Relaxed structures: R-3c Cr2O3(0001) on R-3c AlF3(0001)

2 cells of Cr2O3(0001) on 2 of AlF3(0001), with [1-210] along [11-20]; the film is strained by −3.0% and −3.0% in the plane and +2.2% along its normal. The learned potential PET-MAD placed the film on the substrate, for up to three pairs of terminations. DFT then relaxed up to 6 Å on each side of the interface, with the rest of the substrate held and the rest of the film rigid, and the same atoms of each slab alone.

The interface (18 Al, 32 Cr, 54 F and 48 O atoms), relaxed in r2SCAN+rVV10:
152
Lattice="-2.3976 4.1527 0 -7.1927 -4.1527 0 0 0 51.2" pbc="T T F"
F -2.371 1.571 6.616
Al -2.343 1.439 8.242
F -6.399 -2.195 8.894
F -8.692 -1.428 9.043
F -3.754 -1.42 8.964
F -1.697 0.048 9.001
F -3.857 1.643 9.01
Al -2.476 -1.363 10.04
Al -7.207 -1.459 10.144
F -5.763 -1.04 11.077
F -8.123 -0.228 11.073
F -5.307 1.412 11.114
F -3.36 3.021 11.089
F -7.749 -2.789 11.151
F -3.304 -0.188 11.155
Al -4.786 0.036 12.146
Al -2.408 4.12 12.155
F -6.241 -3.057 13.182
F -4.329 -1.379 13.18
F -1.441 0.239 13.218
F -6.237 0.275 13.198
F -3.849 1.143 13.215
F -1.882 2.746 13.173
Al -4.795 -2.768 14.242
Al -2.398 1.384 14.242
F -5.752 -1.657 15.282
F -7.677 0 15.282
F -2.882 0 15.282
F -5.752 1.657 15.282
F -0.957 1.657 15.282
F -3.354 2.496 15.282
Al -7.193 -1.384 16.322
Al -2.398 -1.384 16.322
F -6.708 -2.768 17.362
F -8.634 -1.112 17.362
F -3.839 -1.112 17.362
F -6.236 -0.272 17.362
F -1.441 -0.272 17.362
F -4.311 1.384 17.362
Al -4.795 0 18.402
Al 0 0 18.402
F -5.28 -1.384 19.442
F -8.149 0.272 19.442
F -3.354 0.272 19.442
F -5.752 1.112 19.442
F -0.956 1.112 19.442
F -2.882 2.768 19.442
Al -4.795 -2.768 20.482
Al -2.398 1.384 20.482
F -6.252 -2.514 21.507
F -3.839 -1.661 21.534
F -8.638 -1.64 21.517
F -6.694 -0.005 21.519
F -1.9 -0.007 21.525
F -3.83 1.661 21.544
Al -7.187 -1.388 22.55
Al -2.4 -1.384 22.586
F -7.74 -2.772 23.576
F -5.724 -1.166 23.556
F -8.132 -0.265 23.603
F -3.334 -0.218 23.584
F -5.266 1.384 23.635
F -3.339 3.035 23.647
Al -7.174 -4.114 24.595
Al -4.803 -0.055 24.625
F -6.389 -3.055 25.742
F -4.131 -1.2 25.776
F -6.136 0.131 25.755
F -1.444 0.209 25.824
F -3.857 1.215 25.825
F -1.863 2.78 25.794
Al -2.417 1.369 26.931
Cr -4.894 -0.081 27.34
Cr -9.418 0.091 27.374
O -3.102 0.103 28.089
O -0.924 1.42 28.084
O -3.079 2.675 28.091
O -5.577 -1.49 28.257
O -7.885 0.013 28.274
O -5.573 1.363 28.263
Cr -4.751 2.759 29.183
Cr -7.155 -1.406 29.257
Cr -7.128 1.376 29.422
Cr -2.364 1.374 29.543
O -6.38 -2.709 30.529
O -3.833 -1.383 30.493
O -6.414 -0.1 30.538
O -1.596 -0.081 30.507
O -3.996 1.476 30.521
O -8.673 -1.427 30.558
Cr -9.539 -0.008 31.534
Cr -4.755 -0.017 31.514
Cr -4.749 2.762 31.849
Cr -7.142 -1.404 31.854
O -7.889 -2.875 32.855
O -5.49 -1.306 32.853
O -8.055 -0.014 32.854
O -3.26 -0.014 32.854
O -5.491 1.277 32.855
O -3.093 2.847 32.853
Cr -7.144 1.37 33.848
Cr -2.349 1.37 33.848
Cr -9.542 -0.014 34.182
Cr -4.747 -0.014 34.182
O -6.234 -2.784 35.175
O -4.004 -1.491 35.177
O -6.402 0.078 35.173
O -1.606 0.078 35.173
O -3.836 1.369 35.175
O -1.606 2.662 35.177
Cr -7.145 -1.399 36.167
Cr -4.747 2.753 36.167
Cr -7.145 1.37 36.502
Cr -2.349 1.37 36.502
O -7.888 -2.69 37.494
O -5.658 -1.398 37.494
O -7.889 -0.107 37.496
O -3.093 -0.107 37.496
O -5.49 1.463 37.494
O -3.26 2.754 37.494
Cr -9.542 -0.015 38.488
Cr -4.747 -0.015 38.488
Cr -7.145 -1.398 38.822
Cr -4.747 2.754 38.822
O -6.401 -2.875 39.817
O -8.799 -1.306 39.813
O -4.004 -1.306 39.813
O -6.234 -0.015 39.815
O -1.438 -0.015 39.815
O -4.004 1.277 39.817
Cr -7.145 1.368 40.709
Cr -2.35 1.368 40.709
Cr -9.543 -0.015 41.239
Cr -4.748 -0.015 41.239
O -5.501 -1.498 42.133
O -7.88 0.075 42.13
O -3.084 0.075 42.13
O -5.656 1.38 42.131
O -0.861 1.38 42.131
O -3.103 2.654 42.133
Cr -7.145 -1.399 43.164
Cr -4.747 2.754 43.164
Cr -7.145 1.369 43.48
Cr -2.35 1.369 43.48
O -6.331 -2.636 44.452
O -8.624 -1.486 44.451
O -3.829 -1.486 44.451
O -6.482 -0.075 44.456
O -1.687 -0.075 44.456
O -3.933 1.517 44.452
Cr -9.543 -0.014 44.682
Cr -4.747 -0.014 44.682

The strained slab of R-3c Cr2O3(0001) alone (32 Cr and 48 O atoms), relaxed in r2SCAN+rVV10:
80
Lattice="-2.3976 4.1527 0 -7.1927 -4.1527 0 0 0 30.24" pbc="T T F"
Cr -9.515 -0.051 6.428
Cr -4.72 -0.051 6.428
O -5.529 -1.533 6.969
O -7.827 -0.009 6.969
O -3.032 -0.009 6.969
O -5.6 1.391 6.969
O -0.805 1.391 6.969
O -3.131 2.619 6.969
Cr -7.118 -1.435 8.036
Cr -4.72 2.718 8.036
Cr -7.118 1.334 8.216
Cr -2.323 1.334 8.216
O -6.349 -2.74 9.307
O -8.633 -1.447 9.307
O -3.838 -1.447 9.307
O -6.372 -0.116 9.306
O -1.576 -0.116 9.306
O -3.951 1.413 9.307
Cr -4.721 -0.05 10.31
Cr -9.516 -0.05 10.31
Cr -7.117 -1.434 10.635
Cr -4.72 2.719 10.635
O -7.862 -2.911 11.64
O -5.463 -1.342 11.639
O -8.028 -0.05 11.639
O -3.233 -0.05 11.639
O -5.464 1.241 11.64
O -3.066 2.811 11.639
Cr -7.117 1.334 12.633
Cr -2.322 1.334 12.633
Cr -9.515 -0.05 12.967
Cr -4.72 -0.05 12.967
O -6.207 -2.82 13.96
O -3.977 -1.527 13.962
O -6.375 0.042 13.958
O -1.579 0.042 13.958
O -3.809 1.333 13.96
O -1.579 2.626 13.962
Cr -7.118 -1.435 14.953
Cr -4.72 2.717 14.953
Cr -7.118 1.334 15.288
Cr -2.322 1.334 15.288
O -7.861 -2.726 16.279
O -5.631 -1.434 16.279
O -7.862 -0.143 16.281
O -3.066 -0.143 16.281
O -5.463 1.427 16.279
O -3.233 2.718 16.279
Cr -9.515 -0.051 17.273
Cr -4.72 -0.05 17.273
Cr -7.118 -1.434 17.607
Cr -4.72 2.718 17.607
O -6.374 -2.911 18.602
O -8.772 -1.342 18.598
O -3.977 -1.342 18.598
O -6.207 -0.051 18.6
O -1.411 -0.051 18.6
O -3.977 1.241 18.602
Cr -7.118 1.332 19.494
Cr -2.323 1.332 19.494
Cr -9.516 -0.051 20.024
Cr -4.721 -0.051 20.024
O -5.474 -1.534 20.918
O -7.853 0.039 20.915
O -3.058 0.039 20.915
O -5.629 1.344 20.916
O -0.834 1.344 20.916
O -3.076 2.618 20.918
Cr -7.118 -1.435 21.949
Cr -4.72 2.718 21.949
Cr -7.118 1.333 22.265
Cr -2.323 1.333 22.265
O -6.303 -2.672 23.237
O -8.597 -1.522 23.236
O -3.802 -1.522 23.236
O -6.455 -0.111 23.241
O -1.66 -0.111 23.241
O -3.906 1.481 23.237
Cr -9.515 -0.05 23.467
Cr -4.72 -0.05 23.467
